Relaxed surfaces of NaTa3N4 (P-3m1)

Miller indices refer to the conventional cell with roughly a = 3.0 Å, c = 11.1 Å. A slab's termination, or an adsorbate's site, needn't be the most stable one. Unless it was free, the lattice is the bulk crystal's, which may come from another functional.

A (0001) slab (8 N, 2 Na and 6 Ta atoms), relaxed in RPBE with the first 9 atoms held:
16
Lattice="3.0956 0 0 0 5.3617 0 0 0 26.0969" pbc="T T F"
Na 0 0.013 6.38
N 0 1.772 8.003
N 1.548 4.477 7.969
Ta 1.548 0.905 9.134
Ta 0 3.556 9.079
N 0 1.787 10.551
N 1.548 4.468 10.551
Ta 0 0 11.798
Ta 1.548 2.681 11.798
N 1.548 0.884 13.034
N 0 3.584 13.054
Ta 0 1.776 14.456
Ta 1.548 4.485 14.521
N 1.548 0.909 15.587
N 0 3.563 15.631
Na 1.548 2.659 17.216

A (0001) slab with O added as an adsorbate (16 N, 4 Na, 1 O and 12 Ta atoms), relaxed in RPBE with the first 18 atoms held:
33
Lattice="3.0956 5.3617 0 -3.0956 5.3617 0 0 0 26.0969" pbc="T T F"
Na 0 0.013 6.38
Na 0 5.375 6.38
N 0 1.772 8.003
N -1.548 4.477 7.969
N 1.548 4.477 7.969
N 0 7.134 8.003
Ta 0 3.556 9.079
Ta -1.548 6.267 9.134
Ta 1.548 6.267 9.134
Ta 0 8.918 9.079
N 0 1.787 10.551
N -1.548 4.468 10.551
N 1.548 4.468 10.551
N 0 7.149 10.551
Ta 0 0 11.798
Ta -1.548 2.681 11.798
Ta 1.548 2.681 11.798
Ta 0 5.362 11.798
N -0.022 3.555 12.992
N -1.548 6.271 13.039
N 1.548 6.279 13.035
N 0.022 8.917 12.992
Ta -0.029 1.815 14.434
Ta -1.548 4.472 14.395
Ta 0.029 7.177 14.434
N -0.068 3.574 15.604
N -1.548 6.274 15.563
N 0.068 8.936 15.604
N 1.548 6.439 15.75
Ta 1.548 4.507 16.201
Na -1.548 3.013 17.318
Na -1.548 7.126 17.695
O 1.548 4.131 18.028

A (0001) slab with O added as an adsorbate (16 N, 4 Na, 1 O and 12 Ta atoms), relaxed in RPBE with the first 18 atoms held:
33
Lattice="3.0956 5.3617 0 -3.0956 5.3617 0 0 0 26.0969" pbc="T T F"
Na 0 0.013 6.38
Na 0 5.375 6.38
N 0 1.772 8.003
N -1.548 4.477 7.969
N 1.548 4.477 7.969
N 0 7.134 8.003
Ta 0 3.556 9.079
Ta -1.548 6.267 9.134
Ta 1.548 6.267 9.134
Ta 0 8.918 9.079
N 0 1.787 10.551
N -1.548 4.468 10.551
N 1.548 4.468 10.551
N 0 7.149 10.551
Ta 0 0 11.798
Ta -1.548 2.681 11.798
Ta 1.548 2.681 11.798
Ta 0 5.362 11.798
N -0.031 3.553 12.961
N -1.537 6.267 13.038
N 1.552 6.275 13.039
N 0.02 8.924 13.02
Ta 0.006 1.812 14.428
Ta -1.528 4.477 14.407
Ta 0.064 7.187 14.43
N 0.027 3.613 15.496
N -1.505 6.282 15.563
N 0.16 8.917 15.701
N 1.602 6.457 15.763
Ta 1.605 4.518 16.19
Na -1.116 3.068 17.369
Na -0.958 7.168 17.611
O 1.361 4.114 17.998

A (0001) slab (16 N, 4 Na and 12 Ta atoms), relaxed in RPBE with the first 18 atoms held:
32
Lattice="3.0956 5.3617 0 -3.0956 5.3617 0 0 0 26.0969" pbc="T T F"
Na 0 0.013 6.38
Na 0 5.375 6.38
N 0 1.772 8.003
N -1.548 4.477 7.969
N 1.548 4.477 7.969
N 0 7.134 8.003
Ta 0 3.556 9.079
Ta -1.548 6.267 9.134
Ta 1.548 6.267 9.134
Ta 0 8.918 9.079
N 0 1.787 10.551
N -1.548 4.468 10.551
N 1.548 4.468 10.551
N 0 7.149 10.551
Ta 0 0 11.798
Ta -1.548 2.681 11.798
Ta 1.548 2.681 11.798
Ta 0 5.362 11.798
N -0.02 3.558 12.996
N -1.548 6.258 13.02
N 1.547 6.276 13.009
N 0.02 8.92 12.996
Ta -0.017 1.796 14.422
Ta -1.548 4.462 14.415
Ta 0.015 7.157 14.423
N -1.548 6.254 15.532
N -0.09 3.524 15.658
N 1.547 6.416 15.704
N 0.088 8.886 15.657
Ta 1.547 4.498 15.972
Na -1.551 2.866 17.417
Na -1.557 6.811 17.748
